Relaxed point defects in Sr4Sn4O11 (P1)

Each is one defect in a periodic cell, named by the atoms that it adds and removes. Nearby atoms may have rearranged, and its site needn't be the most stable one. Unless it was free, the lattice is the bulk crystal's, which may come from another functional.

One interstitial Fe atom (FeO44Sn16Sr16, charge -2, atomic moments summing to 2 μB), loosely relaxed in r2SCAN:
77
Lattice="-5.5398 5.6351 -8.1771 0.382 11.3941 0.0381 11.4945 -0.0177 -0.0349" pbc="T T T"
O 2.733 5.919 -8.164
Sr -2.423 8.615 -8.173
O -3.052 6.008 -8.13
O 0.764 8.665 -8.107
O -4.901 8.778 -8.091
Sr -5.263 11.373 -8.141
O 2.708 11.646 -8.056
Sr -2.249 14.229 -8.092
O 1.141 14.411 -8.057
Sr 3.73 14.397 -8.12
Sr 0.143 11.12 -7.989
O -2.721 11.578 -8.03
O -4.77 14.498 -8.028
O 4.788 7.152 -6.594
O 4.538 10.02 -6.558
O -0.937 7.048 -6.503
O -0.973 15.641 -6.509
O 4.971 12.838 -6.4
O 4.829 15.729 -6.443
O -1.285 9.862 -6.323
O -0.748 12.789 -6.294
Sn 3.19 5.904 -6.156
Sn 6.093 8.685 -6.154
Sn -2.599 5.877 -6.138
Sn 0.345 8.608 -6.083
Sn 3.275 11.579 -6.108
Sn 0.625 14.392 -6.095
Sn 6.35 14.431 -6.086
Sn -2.456 11.545 -6.04
O 1.566 4.611 -5.848
O 7.316 4.582 -5.786
O 1.604 10.27 -5.773
O 7.38 10.29 -5.772
O 1.96 7.444 -5.69
O 7.879 13.147 -5.712
O 7.671 7.442 -5.637
O 2.122 13.141 -5.527
O -2.073 5.694 -4.165
O 3.683 5.71 -4.199
O 5.455 8.66 -4.219
Sr 6.124 11.767 -4.225
O 5.535 2.953 -4.119
O -0.204 3.11 -4.134
Sr -2.629 3.158 -4.112
Sr 3.078 3.277 -4.058
Sr 0.354 5.894 -4.088
O -0.139 8.525 -4.135
O 3.734 11.408 -4.113
O -2.051 11.506 -4.055
Sr 0.392 11.722 -4.074
Sr 6.093 5.918 -4.003
Sr 8.981 8.932 -4.005
Sr 3.038 8.97 -4.037
O 7.443 4.339 -2.365
O 7.255 10.58 -2.412
O 1.603 4.612 -2.301
Sn 6.044 8.896 -2.284
O 1.617 10.528 -2.306
Sn 8.988 5.901 -2.184
Sn 3.197 6.057 -2.087
Sn 6.022 2.908 -2.047
Sn 0.326 2.978 -2.042
Sn 0.479 8.658 -2.036
Sn 3.237 11.728 -2.041
Sn 8.946 11.734 -2.041
O 4.626 1.404 -1.801
O 10.269 1.544 -1.845
O 4.435 4.248 -1.763
O 10.227 10.045 -1.811
O 10.239 4.352 -1.728
O 10.582 7.128 -1.653
O 4.413 9.96 -1.715
O 5.122 6.996 -1.633
Fe 7.277 7.258 -1.139
Sr 8.86 3.038 -0.059
Sr 0.359 11.443 -0.049
Sr 6.146 11.37 0.017

One interstitial Fe atom (FeO44Sn16Sr16, charge -1, atomic moments summing to 1.1 μB), loosely relaxed in r2SCAN:
77
Lattice="-5.5398 5.6351 -8.1771 0.382 11.3941 0.0381 11.4945 -0.0177 -0.0349" pbc="T T T"
O 2.707 5.866 -8.149
O -3.012 6.002 -8.108
O -4.875 8.734 -8.08
O 0.72 8.672 -8.1
Sr -5.246 11.352 -8.119
O -2.675 11.51 -8.066
O 2.722 11.65 -8.062
Sr -2.197 14.253 -8.096
O 1.077 14.382 -8.065
O -4.752 14.5 -8.139
Sr 0.123 11.127 -8.028
Sr 3.6 14.519 -8.015
O 4.752 7.183 -6.565
O 4.569 10.034 -6.577
O -0.953 15.652 -6.486
O -0.929 7.064 -6.413
O 4.968 12.877 -6.44
O 4.886 15.78 -6.427
O -1.276 9.851 -6.262
O -0.739 12.77 -6.294
Sn -2.599 5.878 -6.122
Sn 3.179 5.913 -6.141
Sn 0.355 8.624 -6.058
Sn 6.108 8.688 -6.148
Sn -2.437 11.542 -6.052
Sn 3.287 11.58 -6.121
Sn 0.62 14.382 -6.081
Sn 6.355 14.423 -6.139
O 1.615 4.559 -5.851
O 7.309 4.57 -5.832
O 1.616 10.263 -5.789
O 7.402 10.298 -5.783
O -3.598 13.173 -5.809
O 1.932 7.431 -5.688
O 7.651 7.42 -5.601
O 2.132 13.14 -5.536
O 5.594 2.953 -4.151
O -2.085 5.655 -4.154
O 3.622 5.765 -4.151
O 5.498 8.683 -4.212
O 3.752 11.364 -4.154
Sr 6.126 11.756 -4.222
Sr -2.664 3.138 -4.145
O -0.222 3.095 -4.128
Sr 0.351 5.863 -4.104
Sr 3.086 8.941 -4.086
O -2.061 11.545 -4.051
Sr 0.414 11.718 -4.073
Sr 3.112 3.255 -4.026
Sr 6.06 5.879 -4.006
O -0.036 8.54 -4.03
Sr 8.962 8.95 -4.031
O 7.441 4.378 -2.351
O 7.276 10.542 -2.417
O 1.619 4.581 -2.304
Sn 6.034 8.878 -2.262
O 1.628 10.247 -2.345
Sn 9.011 5.896 -2.192
Sn 6.034 2.919 -2.058
Sn 3.119 6.071 -2.07
Sn 3.224 11.707 -2.065
Sn 0.279 2.98 -2.032
Sn 0.308 8.763 -1.991
Sn 8.896 11.782 -2.033
O 4.622 1.456 -1.827
O 10.246 1.514 -1.801
O 4.448 4.306 -1.815
O 10.18 10.02 -1.794
O 10.242 4.363 -1.687
O -0.744 7.085 -1.716
O 4.444 10.001 -1.711
O 4.953 7.085 -1.637
Fe 7.329 7.263 -1.114
Sr 5.712 0.012 -0.027
Sr 0.016 0.138 -0.024
Sr 3.154 2.978 -0.029
Sr 8.831 3.06 -0.04

One interstitial Fe atom (FeO44Sn16Sr16, charge +1, atomic moments summing to 3 μB), loosely relaxed in r2SCAN:
77
Lattice="-5.5398 5.6351 -8.1771 0.382 11.3941 0.0381 11.4945 -0.0177 -0.0349" pbc="T T T"
Sr -2.424 8.594 -8.161
O -4.904 8.671 -8.152
Sr -5.476 5.772 -8.131
O 2.76 5.908 -8.134
O -2.961 5.993 -8.115
O 0.681 8.626 -8.137
Sr 3.218 8.698 -8.121
Sr -5.256 11.41 -8.089
O -2.657 11.527 -8.067
O 2.74 11.648 -8.091
Sr -2.263 14.302 -8.085
O 1.057 14.386 -8.12
Sr 0.053 11.085 -8.005
Sr 3.57 14.61 -7.967
O 4.595 10.05 -6.56
O 4.761 7.193 -6.499
O -0.932 15.644 -6.469
O 4.54 4.412 -6.429
O -0.916 7.055 -6.367
O 4.926 12.893 -6.424
O -1.27 9.846 -6.26
O -0.746 12.788 -6.312
Sn 6.113 8.692 -6.166
Sn -2.579 5.866 -6.12
Sn 3.177 5.914 -6.127
Sn 0.353 8.621 -6.055
Sn -2.437 11.546 -6.056
Sn 3.287 11.578 -6.125
Sn 0.599 14.368 -6.072
Sn 6.341 14.405 -6.138
O 1.613 4.521 -5.913
O 7.333 4.536 -5.896
O 1.651 10.235 -5.859
O 7.406 10.278 -5.842
O -3.629 13.15 -5.817
O 1.925 7.425 -5.691
O 7.657 7.411 -5.662
O 2.111 13.127 -5.592
Sr -2.692 3.127 -4.158
O 3.584 5.718 -4.15
O 5.575 8.691 -4.19
Sr 6.117 11.722 -4.204
O 5.614 2.938 -4.133
O -0.179 3.015 -4.063
Sr 3.09 3.216 -4.062
O -2.093 5.618 -4.147
Sr 0.362 5.883 -4.124
Sr 6.023 5.894 -4.116
Sr 3.109 8.933 -4.077
Sr 8.947 8.969 -4.065
O 3.705 11.377 -4.139
O -2.055 11.527 -4.072
Sr 0.421 11.67 -4.077
O -0.006 8.594 -4.021
O 7.358 4.421 -2.361
O 7.299 10.49 -2.389
O 1.589 4.446 -2.305
O 1.647 10.181 -2.306
Sn 8.998 5.92 -2.207
Sn 6.004 8.924 -2.238
Sn 5.946 2.996 -2.063
Sn 3.117 6.042 -2.073
Sn 3.193 11.739 -2.06
Sn 0.161 3.052 -2.009
Sn 0.224 8.802 -1.988
Sn 8.932 11.816 -2.046
O 4.678 1.425 -1.882
O -0.984 1.401 -1.835
O 4.366 4.308 -1.79
O -0.667 7.008 -1.835
O 10.114 10.013 -1.798
O 10.123 4.321 -1.656
O 5.102 7.057 -1.719
O 4.406 10.02 -1.716
Fe 7.23 7.221 -0.996
Sr 5.725 0.058 -0.017
O 0.726 8.785 0.015

One interstitial Fe atom (FeO44Sn16Sr16, charge +3, atomic moments summing to 3.1 μB), loosely relaxed in r2SCAN:
77
Lattice="-5.5398 5.6351 -8.1771 0.382 11.3941 0.0381 11.4945 -0.0177 -0.0349" pbc="T T T"
Sr -2.405 8.656 -8.16
Sr -5.392 5.826 -8.07
O -2.881 6.064 -8.124
O -4.933 8.618 -8.113
Sr 3.166 8.62 -8.052
O 0.542 8.655 -8.073
Sr -5.165 11.392 -8.039
O -2.594 11.578 -8.017
Sr -2.278 14.325 -8.038
Sr -0.012 11.129 -7.904
Sr 3.48 14.404 -7.89
O 4.579 10.034 -6.567
O 4.915 15.816 -6.566
O 4.767 7.174 -6.391
O -0.92 15.665 -6.43
O 4.965 12.86 -6.347
Sn 3.166 5.878 -6.194
O -0.95 7.095 -6.239
Sn 3.317 11.574 -6.156
O -0.789 12.823 -6.183
O 1.581 4.539 -6.139
Sn -2.581 5.875 -6.101
Sn 6.109 8.708 -6.133
O -1.257 9.904 -6.124
Sn 0.605 14.367 -6.138
Sn 6.328 14.416 -6.142
O 7.357 4.535 -6.005
Sn 0.371 8.639 -6.033
O 1.668 10.287 -5.975
Sn -2.477 11.565 -5.984
O 1.968 7.448 -5.801
O 7.406 10.289 -5.827
O 7.621 7.387 -5.662
O 7.829 13.133 -5.74
O 2.16 13.164 -5.743
Sr -2.566 3.089 -4.191
O 5.559 3.188 -4.19
O 3.424 5.665 -4.188
Sr 0.41 5.814 -4.187
Sr 5.91 5.859 -4.241
Sr 6.073 11.763 -4.164
O -0.04 3.038 -4.092
O -2.133 5.666 -4.09
Sr -2.469 8.832 -4.128
O 5.639 8.843 -4.134
Sr 3.134 8.922 -4.097
O 3.591 11.419 -4.113
Sr 0.473 11.657 -4.122
Sr 3.072 3.158 -4.005
O 0.144 8.596 -3.991
O -2.112 11.57 -3.959
O 7.276 10.595 -2.253
O 1.569 4.481 -2.2
O 7.199 5.105 -2.166
Sn 5.987 9.01 -2.152
O 1.62 10.239 -2.214
Sn 5.99 3.061 -2.092
Sn 9.193 5.782 -2.119
Sn 3.112 5.999 -2.072
O 4.495 1.554 -1.978
Sn 0.251 2.915 -2.001
Sn 0.302 8.72 -1.958
Sn 9.115 11.509 -1.982
Sn 3.171 11.733 -2.032
O -0.599 6.885 -1.873
O 5.133 7.106 -1.906
O 10.032 4.024 -1.756
O 4.396 4.373 -1.766
O 10.038 9.704 -1.802
O -0.677 12.67 -1.822
O 4.392 10.071 -1.66
Fe 7.078 6.914 -1.303
O 8.28 0.431 -0.067
O 8.516 6.217 -0.057
O 6.532 8.527 -0.07
Sr 5.677 0.224 -0.023
O 0.757 8.635 0.026
